Relaxed structures: Fm-3m Au(100) on P4/nmm Ta2Se(001)

5 cells of Au(100) on 4 of Ta2Se(001), with [031] along [100]; the film is strained by +3.6% and +3.6% in the plane and −6.6% along its normal. The learned potential PET-MAD placed the film on the substrate, for up to three pairs of terminations. DFT then relaxed up to 6 Å on each side of the interface, with the rest of the substrate held and the rest of the film rigid, and the same atoms of each slab alone.

The interface (Au30Se16Ta32), relaxed in r2SCAN+rVV10:
78
Lattice="6.7328 0 0 0 6.7328 0 0 0 43.2" pbc="T T F"
Se 3.364 1.685 6.941
Se 6.73 1.685 6.941
Se 3.364 5.052 6.941
Se 6.73 5.052 6.941
Ta 1.68 3.363 8.15
Ta 5.046 3.363 8.15
Ta 1.68 6.729 8.15
Ta 5.046 6.729 8.15
Ta 0.001 1.684 9.752
Ta 3.367 1.684 9.752
Ta 0.001 5.05 9.752
Ta 3.367 5.05 9.752
Ta 1.683 0 11.271
Ta 5.05 0 11.271
Ta 1.683 3.366 11.271
Ta 5.05 3.366 11.271
Ta 0 1.683 12.898
Ta 3.366 1.683 12.898
Ta 0 5.05 12.898
Ta 3.366 5.05 12.898
Se 1.683 0 14.111
Se 5.05 0 14.111
Se 1.683 3.366 14.111
Se 5.05 3.366 14.111
Se 0 1.683 16.888
Se 3.366 1.683 16.888
Se 0 5.05 16.888
Se 3.366 5.05 16.888
Ta 1.683 0 18.101
Ta 5.05 0 18.101
Ta 1.683 3.366 18.101
Ta 5.05 3.366 18.101
Ta 0 1.683 19.728
Ta 3.366 1.683 19.728
Ta 0 5.05 19.728
Ta 3.366 5.05 19.728
Ta 5.05 0 21.244
Ta 1.683 3.366 21.244
Ta 1.683 0 21.256
Ta 5.049 3.366 21.256
Ta 0.004 1.682 22.899
Ta 3.368 1.688 22.899
Ta 6.731 5.046 22.9
Ta 3.362 5.052 22.899
Se 5.049 0.001 24.093
Se 1.683 3.367 24.111
Se 1.683 0 24.161
Se 5.05 3.367 24.16
Au 3.112 0.749 26.707
Au 5.809 1.939 26.707
Au 4.303 4.785 26.707
Au 0.265 5.975 26.707
Au 1.689 3.362 26.763
Au 1.043 1.308 28.612
Au 3.743 2.716 28.612
Au 6.368 4.008 28.612
Au 2.335 5.417 28.611
Au 5.055 6.729 28.649
Au 3.035 0.679 30.547
Au 5.739 2.015 30.546
Au 1.689 3.362 30.528
Au 4.372 4.709 30.547
Au 0.342 6.045 30.546
Au 1.016 1.342 32.459
Au 3.709 2.689 32.459
Au 6.402 4.035 32.459
Au 2.362 5.382 32.459
Au 5.055 6.728 32.459
Au 3.035 0.667 34.405
Au 5.728 2.013 34.405
Au 1.688 3.36 34.405
Au 4.382 4.706 34.405
Au 0.342 6.053 34.405
Au 1.016 1.341 36.306
Au 3.709 2.688 36.306
Au 6.402 4.034 36.306
Au 2.363 5.381 36.306
Au 5.056 6.728 36.306

The strained slab of Fm-3m Au(100) alone (Au30), relaxed in r2SCAN+rVV10:
30
Lattice="6.7328 0 0 0 6.7328 0 0 0 23.04" pbc="T T F"
Au 3.045 0.668 6.744
Au 5.732 2.007 6.745
Au 1.693 3.362 6.747
Au 4.386 4.715 6.745
Au 0.337 6.054 6.745
Au 1.022 1.339 8.63
Au 3.714 2.692 8.631
Au 6.403 4.03 8.631
Au 2.361 5.383 8.631
Au 5.056 6.727 8.641
Au 3.036 0.67 10.566
Au 5.733 2.014 10.565
Au 1.691 3.361 10.563
Au 4.382 4.707 10.566
Au 0.344 6.052 10.565
Au 1.017 1.341 12.49
Au 3.711 2.687 12.49
Au 6.404 4.034 12.49
Au 2.364 5.38 12.49
Au 5.057 6.727 12.49
Au 3.037 0.665 14.437
Au 5.73 2.012 14.437
Au 1.69 3.358 14.437
Au 4.383 4.705 14.437
Au 0.344 6.051 14.437
Au 1.018 1.34 16.338
Au 3.711 2.686 16.338
Au 6.404 4.033 16.338
Au 2.365 5.38 16.338
Au 5.058 6.726 16.338
